Relaxed surfaces of RuF2N3 (C2/m)

Miller indices refer to the conventional cell with roughly a = 9.7 Å, b = 3.2 Å, c = 11.4 Å, beta = 96.7°. A slab's termination, or an adsorbate's site, needn't be the most stable one. Unless it was free, the lattice is the bulk crystal's, which may come from another functional.

A (20-1) slab (12 F, 18 N and 6 Ru atoms), relaxed in r2SCAN+rVV10:
36
Lattice="3.2008 0 0 1.6004 12.0803 0 0 0 26.9556" pbc="T T F"
F 1.595 2.107 7.21
N 3.197 5.342 7.734
N 3.196 4.268 8.006
F 3.197 9.348 8.342
Ru 3.196 2.391 8.456
N 3.196 0.518 8.888
N 1.597 11.509 9.15
Ru 1.597 9.643 9.586
F 1.595 2.694 9.705
N 1.597 7.748 9.981
N 1.596 6.657 10.165
F 3.197 9.925 10.839
F 3.201 0.956 11.664
N 1.599 4.215 12.306
N 1.6 3.128 12.514
F 1.601 8.194 12.789
Ru 1.6 1.238 12.916
N 3.201 11.446 13.344
N 3.201 10.361 13.612
Ru 3.201 8.489 14.04
F 3.201 1.532 14.166
N 3.202 6.598 14.442
N 3.203 5.511 14.649
F 1.601 8.771 15.292
F 3.204 11.881 16.117
N 3.205 3.069 16.79
N 3.204 1.978 16.975
F 3.206 7.033 17.251
Ru 3.204 0.083 17.369
N 1.604 10.298 17.806
N 1.605 9.209 18.068
Ru 1.606 7.336 18.499
F 1.604 0.379 18.613
N 1.605 5.459 18.95
N 1.604 4.385 19.222
F 3.206 7.619 19.746

A (60-5) slab (32 F, 48 N and 16 Ru atoms), relaxed in r2SCAN+rVV10:
96
Lattice="3.2008 0 0 1.6004 39.6103 0 0 0 26.5022" pbc="T T F"
F 1.6 11.76 7.43
F 1.6 16.652 7.599
N 3.201 8.659 8.411
F 3.201 37.329 8.353
F 1.6 2.67 8.532
N 3.201 9.756 8.545
Ru 3.201 11.69 8.707
N 3.201 13.6 8.81
N 3.201 14.72 8.846
N 3.201 18.571 8.846
N 3.201 19.678 8.793
Ru 3.201 16.643 8.877
N 1.6 34.241 9.381
N 1.6 35.34 9.496
F 3.201 27.943 9.639
Ru 1.6 37.277 9.632
N 3.201 0.697 9.739
N 1.6 39.188 9.711
Ru 3.201 2.621 9.809
N 3.201 4.547 9.865
N 3.201 5.654 9.888
F 1.6 11.6 9.988
F 3.201 22.958 10.073
F 1.6 16.647 10.165
N 1.6 31.055 10.696
N 1.6 29.95 10.778
Ru 1.6 28.025 10.915
F 3.201 37.205 10.914
F 1.6 2.584 11.094
N 1.6 26.107 11.052
N 1.6 24.992 11.161
Ru 1.6 23.086 11.345
F 3.201 9.379 11.399
N 1.6 20.05 11.523
N 1.6 21.155 11.486
F 3.201 14.374 11.621
F 3.201 28.123 12.196
F 1.6 35.014 12.319
F 3.201 0.346 12.536
N 1.6 6.3 12.504
N 1.6 7.404 12.581
F 3.201 23.198 12.625
Ru 1.6 9.334 12.684
N 1.6 11.253 12.764
N 1.6 12.371 12.793
Ru 1.6 14.289 12.9
N 1.6 16.215 13.058
N 1.6 17.314 13.192
N 3.201 31.918 13.31
N 3.201 33.017 13.444
Ru 3.201 34.943 13.602
N 3.201 36.861 13.709
N 3.201 37.979 13.739
Ru 1.6 0.287 13.819
N 1.6 2.218 13.921
F 1.6 26.034 13.877
N 1.6 3.322 13.998
F 3.201 9.276 13.966
F 3.201 14.218 14.183
F 1.6 21.108 14.306
F 1.6 34.858 14.881
N 3.201 28.077 15.016
N 3.201 29.182 14.979
F 3.201 0.243 15.103
Ru 3.201 26.146 15.157
N 3.201 24.239 15.342
F 1.6 7.037 15.408
N 3.201 23.124 15.45
F 1.6 12.027 15.589
Ru 3.201 21.206 15.587
N 3.201 19.282 15.724
N 3.201 18.177 15.806
F 3.201 32.585 16.337
F 1.6 26.274 16.429
F 3.201 37.632 16.515
N 3.201 3.967 16.614
N 3.201 5.075 16.637
Ru 3.201 7.001 16.693
N 3.201 8.924 16.763
N 3.201 10.044 16.791
Ru 3.201 11.954 16.871
F 1.6 21.289 16.863
N 3.201 13.892 17.006
N 3.201 14.991 17.122
Ru 1.6 32.589 17.625
N 1.6 29.554 17.709
N 1.6 30.661 17.656
N 1.6 34.512 17.656
N 1.6 35.631 17.693
Ru 1.6 37.542 17.795
F 1.6 6.951 17.971
N 1.6 39.476 17.957
N 3.201 0.963 18.092
F 1.6 11.902 18.149
F 3.201 32.579 18.904
F 3.201 37.472 19.072

A (10-1) slab (12 F, 18 N and 6 Ru atoms), relaxed in r2SCAN+rVV10:
36
Lattice="3.2008 0 0 0 13.986 0 0 0 25.1515" pbc="T T F"
F 1.6 11.695 7.211
F 1.6 2.647 7.725
N 0 8.551 8.022
N 0 9.638 8.219
Ru 0 11.562 8.484
N 0 13.463 8.686
N 0 0.592 8.789
Ru 0 2.506 8.995
N 0 4.422 9.192
N 0 5.525 9.3
F 1.6 11.408 9.758
F 1.6 2.377 10.274
F 0 9.114 11.038
F 0 0.071 11.559
N 1.6 5.97 11.936
N 1.6 7.066 12.087
Ru 1.6 8.985 12.317
N 1.6 10.894 12.523
N 1.6 12.008 12.629
Ru 1.6 13.917 12.835
N 1.6 1.849 13.065
N 1.6 2.946 13.216
F 0 8.844 13.592
F 0 13.788 14.114
F 1.6 6.538 14.878
F 1.6 11.493 15.393
N 0 3.391 15.851
N 0 4.494 15.959
Ru 0 6.41 16.156
N 0 8.323 16.362
N 0 9.439 16.466
Ru 0 11.339 16.668
N 0 13.263 16.932
N 0 0.365 17.13
F 1.6 6.269 17.427
F 1.6 11.207 17.94

A (20-3) slab (16 F, 24 N and 8 Ru atoms), relaxed in r2SCAN+rVV10:
48
Lattice="3.2008 0 0 1.6004 16.9634 0 0 0 27.9582" pbc="T T F"
F 1.6 11.687 7.238
N 3.201 8.427 7.393
N 3.201 9.458 7.792
Ru 3.201 11.284 8.452
F 1.6 16.394 8.844
N 3.201 13.095 9.067
N 3.201 14.156 9.425
F 1.6 10.863 9.664
Ru 3.201 15.976 10.053
N 1.6 5.155 10.408
F 3.201 8.402 10.391
N 1.6 0.838 10.665
N 1.6 6.161 10.867
N 1.6 1.892 11.007
F 1.6 15.568 11.271
Ru 1.6 7.956 11.594
F 3.201 13.056 12.022
N 1.6 9.756 12.258
N 1.6 10.819 12.606
F 3.201 7.496 12.79
Ru 1.6 12.634 13.235
F 1.6 4.993 13.505
N 3.201 1.73 13.676
N 1.6 14.452 13.888
N 3.201 2.765 14.07
N 1.6 15.486 14.283
F 3.201 12.223 14.453
Ru 3.201 4.582 14.724
F 1.6 9.72 15.168
N 3.201 6.398 15.352
N 3.201 7.46 15.7
F 1.6 4.161 15.937
Ru 3.201 9.26 16.364
F 3.201 1.648 16.687
N 3.201 15.324 16.951
N 3.201 11.055 17.091
N 3.201 16.378 17.293
F 1.6 8.814 17.567
N 3.201 12.061 17.55
Ru 1.6 1.241 17.905
F 3.201 6.354 18.294
N 1.6 3.06 18.533
N 1.6 4.122 18.891
F 3.201 0.822 19.114
Ru 1.6 5.932 19.506
N 1.6 7.758 20.166
N 1.6 8.789 20.565
F 3.201 5.529 20.721

A (100) slab (12 F, 18 N and 6 Ru atoms), relaxed in r2SCAN+rVV10:
36
Lattice="3.2008 0 0 0 11.7787 0 0 0 29.8016" pbc="T T F"
N 0 4.508 7.231
F 1.6 1.266 7.838
N 0 3.581 7.837
Ru 0 1.969 8.906
N 0 0.381 9.984
F 1.6 2.692 9.966
N 0 11.257 10.647
F 1.6 8.95 10.745
N 1.6 5.102 11.711
Ru 0 9.708 11.776
N 1.6 4.191 12.34
F 0 1.861 12.408
F 1.6 10.457 12.82
N 0 8.117 12.878
Ru 1.6 2.609 13.452
N 0 7.181 13.468
F 0 3.366 14.491
N 1.6 1.047 14.57
N 1.6 0.145 15.231
F 0 9.605 15.311
N 0 5.789 16.334
Ru 1.6 10.362 16.349
N 0 4.854 16.924
F 1.6 2.514 16.982
F 0 11.109 17.393
N 1.6 8.78 17.461
Ru 0 3.263 18.025
N 1.6 7.869 18.09
F 1.6 4.021 19.057
N 0 1.714 19.154
N 0 0.811 19.817
F 1.6 10.278 19.836
Ru 0 11.002 20.896
N 0 9.39 21.965
F 1.6 11.705 21.964
N 0 8.463 22.57

A (201) slab (12 F, 18 N and 6 Ru atoms), relaxed in r2SCAN+rVV10:
36
Lattice="3.2008 0 0 -1.6004 13.1916 0 0 0 31.5891" pbc="T T F"
N 0 2.42 7.254
N 0 1.837 8.195
F 0 12.934 9.18
Ru 0 0.834 9.846
F 1.6 1.941 10.495
N 1.6 4.932 11.032
N 1.6 13.041 11.497
N 1.6 4.351 11.973
N 1.6 12.493 12.474
F 0 2.248 12.999
F 0 10.437 13.523
Ru 1.6 3.362 13.638
Ru 1.6 11.556 14.144
F 0 4.483 14.267
N 0 7.467 14.821
F 0 12.672 14.778
N 1.6 2.411 15.304
N 0 6.895 15.768
N 1.6 10.581 15.821
N 1.6 1.874 16.285
F 1.6 4.804 16.811
N 1.6 10.009 16.768
F 1.6 12.993 17.323
Ru 0 5.92 17.445
Ru 1.6 0.923 17.951
F 1.6 7.039 18.066
F 0 2.036 18.59
N 0 4.983 19.115
N 0 13.125 19.616
N 0 4.434 20.092
N 0 12.544 20.557
F 1.6 2.343 21.094
Ru 0 3.45 21.743
F 1.6 4.542 22.409
N 0 2.447 23.394
N 0 1.864 24.335
